Relaxed structures: In(101) on Mo2C(111) (ζ-Fe2N structure)

The metal film is strained to fit the substrate, and the learned potential PET-MAD placed it. DFT then relaxed the substrate's upper half and the film's two nearest planes, with the rest of the film rigid.

The strained film alone (40 In atoms), relaxed in r2SCAN+rVV10:
40
Lattice="7.0197 0 0 0.6768 13.955 0 0 0 29.3168" pbc="T T F"
In 5.707 12.466 15.595
In 5.793 4.429 15.791
In 7.23 6.989 15.782
In 2.861 8.403 15.785
In 5.607 9.463 15.833
In 1.367 10.993 15.817
In 2.916 13.567 15.823
In 5.316 1.439 15.906
In 1.373 2.443 15.942
In 2.834 5.111 15.878
In 3.126 1.043 18.448
In 0.51 9.37 18.437
In 6.766 1.116 18.529
In 4.397 3.796 18.516
In 0.866 4.1 18.476
In 5.774 6.686 18.489
In 2.507 6.776 18.513
In 4.011 9.645 18.509
In 5.683 12.343 18.545
In 2.058 12.258 18.572
In 1.183 0.226 21.038
In 4.693 0.226 21.038
In 2.723 3.017 21.038
In 6.233 3.017 21.038
In 0.752 5.808 21.038
In 4.262 5.808 21.038
In 2.291 8.599 21.038
In 5.801 8.599 21.038
In 3.831 11.39 21.038
In 7.341 11.39 21.038
In 0.862 2.177 23.738
In 4.372 2.177 23.738
In 2.401 4.968 23.738
In 5.911 4.968 23.738
In 0.431 7.759 23.738
In 3.941 7.759 23.738
In 1.97 10.55 23.738
In 5.48 10.55 23.738
In 3.51 13.341 23.738
In 7.019 13.341 23.738

The substrate's slab alone (24 C and 48 Mo atoms), relaxed in r2SCAN+rVV10:
72
Lattice="7.0197 0 0 0.6768 13.955 0 0 0 29.3168" pbc="T T F"
Mo 2.748 0.836 5.5
Mo 6.596 7.814 5.5
Mo 5.554 0.463 6.064
C 4.188 2.102 6.063
C 2.575 5.329 6.086
Mo 2.382 7.441 6.064
C 1.017 9.079 6.063
C 6.423 12.306 6.086
Mo 4.606 5.487 6.278
Mo 1.435 12.465 6.278
Mo 0.549 5.262 6.608
Mo 4.397 12.239 6.608
C 0.608 3.217 6.891
Mo 2.688 3.382 6.91
C 4.456 10.195 6.891
Mo 6.536 10.36 6.91
C 6.091 6.743 7.039
C 2.92 13.72 7.039
Mo 5.583 3.144 7.264
Mo 2.412 10.121 7.264
Mo 0.728 1.204 7.472
Mo 4.576 8.181 7.472
Mo 3.727 0.91 8.03
Mo 0.555 7.887 8.03
Mo 2.688 6.031 8.271
Mo 6.537 13.009 8.271
Mo 5.586 5.739 8.809
Mo 2.415 12.717 8.809
Mo 0.778 3.809 9.06
Mo 4.626 10.787 9.06
C 0.285 0.193 9.286
C 5.719 3.682 9.286
C 4.134 7.171 9.286
C 2.548 10.659 9.286
Mo 3.641 3.549 9.51
Mo 7.489 10.526 9.51
Mo 5.911 1.667 9.886
Mo 2.739 8.644 9.886
C 3.815 1.529 10.08
C 2.189 4.955 10.085
C 0.644 8.506 10.08
C 6.038 11.933 10.085
Mo 1.723 1.365 10.323
Mo 5.571 8.343 10.323
Mo 0.777 6.443 10.542
Mo 4.625 13.42 10.542
Mo 3.652 6.126 11.07
Mo 7.5 13.103 11.07
Mo 5.789 4.29 11.322
Mo 2.618 11.267 11.322
Mo 1.767 3.978 11.904
Mo 5.615 10.956 11.904
Mo 3.939 2.05 12.102
Mo 0.767 9.027 12.102
C 7.273 5.431 12.305
C 4.102 12.409 12.305
Mo 6.83 1.809 12.45
C 1.894 1.969 12.479
Mo 3.658 8.786 12.45
C 5.742 8.947 12.479
Mo 5.796 6.903 12.749
Mo 2.625 13.881 12.749
Mo 1.738 6.68 13.077
Mo 5.586 13.657 13.077
C 5.339 3.107 13.29
Mo 3.959 4.73 13.289
C 3.768 6.837 13.263
C 2.167 10.085 13.29
Mo 0.788 11.708 13.289
C 7.616 13.814 13.263
Mo 6.779 4.369 13.855
Mo 3.608 11.346 13.855

The strained film alone (40 In atoms), relaxed in r2SCAN+rVV10:
40
Lattice="7.0197 0 0 0.6768 13.955 0 0 0 29.3168" pbc="T T F"
In 1.705 1.831 16.387
In 5.215 1.831 16.387
In 3.245 4.622 16.387
In 6.754 4.622 16.387
In 1.274 7.413 16.387
In 4.784 7.413 16.387
In 2.813 10.204 16.387
In 6.323 10.204 16.387
In 0.843 12.995 16.387
In 4.353 12.995 16.387
In 3.279 0.959 19.015
In 6.789 0.959 19.015
In 1.308 3.75 19.015
In 4.818 3.75 19.015
In 2.848 6.541 19.015
In 6.358 6.541 19.015
In 0.877 9.332 19.015
In 4.387 9.332 19.015
In 2.417 12.123 19.015
In 5.926 12.123 19.015
In 1.485 0.117 21.534
In 4.995 0.117 21.534
In 3.024 2.908 21.534
In 6.534 2.908 21.534
In 1.054 5.699 21.534
In 4.563 5.699 21.534
In 2.593 8.49 21.534
In 6.103 8.49 21.534
In 0.622 11.281 21.534
In 4.132 11.281 21.534
In 1.164 2.068 24.233
In 4.673 2.068 24.233
In 2.703 4.859 24.233
In 6.213 4.859 24.233
In 0.732 7.65 24.233
In 4.242 7.65 24.233
In 2.272 10.441 24.233
In 5.782 10.441 24.233
In 3.811 13.232 24.233
In 7.321 13.232 24.233
